Relaxed crystal structures

HgMoO4 (I41/a), relaxed in HSE06:
{"group": "I4_1/a", "origin": 2, "cell": {"a": 5.267, "c": 11.323}, "sites": [["Hg", "4a", 0, 0.25, 0.125], ["Mo", "4b", 0, 0.25, 0.625], ["O", "16f", 0.1457, 0.0111, 0.7109]]}
